Relaxed crystal structures

ScGeO2N (C2/m), relaxed in HSE06:
{"group": "C2/m", "cell": {"a": 5.446, "b": 9.117, "c": 5.253, "beta": 112.62}, "sites": [["Sc", "4g", 0, 0.1696, 0], ["Ge", "4i", 0.3636, 0, 0.6554], ["O", "8j", 0.2474, 0.3454, 0.213], ["N", "4i", 0.2704, 0, 0.277]]}

ZnGeO3 (C2/m), relaxed in HSE06:
{"group": "C2/m", "cell": {"a": 5.625, "b": 9.601, "c": 5.714, "beta": 87.63}, "sites": [["Zn", "4g", 0, 0.2233, 0], ["Ge", "4i", 0.3653, 0, 0.6877], ["O", "8j", 0.2219, 0.3507, 0.1632], ["O", "4i", 0.318, 0, 0.3796]]}

ScGeO2N (C2/m), relaxed in HSE06:
{"group": "C2/m", "cell": {"a": 12.967, "b": 3.121, "c": 5.85, "beta": 101.09}, "sites": [["Ge", "4i", 0.0864, 0, 0.7901], ["Sc", "4i", 0.349, 0, 0.6907], ["O", "4i", 0.1604, 0, 0.0851], ["N", "4i", 0.4855, 0, 0.2488], ["O", "4i", 0.8261, 0, 0.4224]]}

ScGeO2N (C2/m), relaxed in HSE06:
{"group": "C2/m", "cell": {"a": 13.071, "b": 3.132, "c": 5.946, "beta": 102.38}, "sites": [["Ge", "4i", 0.0929, 0, 0.7816], ["Sc", "4i", 0.3394, 0, 0.6794], ["O", "4i", 0.1483, 0, 0.0768], ["O", "4i", 0.4846, 0, 0.2465], ["N", "4i", 0.8302, 0, 0.4286]]}

Tl2Ge2SiO5 (C2), relaxed in HSE06:
{"group": "C2", "cell": {"a": 7.197, "b": 8.255, "c": 7.053, "beta": 110.59}, "sites": [["Si", "2a", 0, 0, 0], ["O", "2a", 0, 0.4096, 0], ["O", "4c", 0.1784, 0.1091, 0.1493], ["O", "4c", 0.4152, 0.3749, 0.132], ["Ge", "4c", 0.1971, 0.3278, 0.2146], ["Tl", "4c", 0.2398, 0.718, 0.3091]]}

ScGeO2N (P63/mmc), relaxed in HSE06:
{"group": "P6_3/mmc", "cell": {"a": 3.236, "c": 11.864}, "sites": [["Sc", "2a", 0, 0, 0], ["Ge", "2c", "1/3", "2/3", 0.25], ["N", "2b", 0, 0, 0.25], ["O", "4f", "1/3", "2/3", 0.084]]}
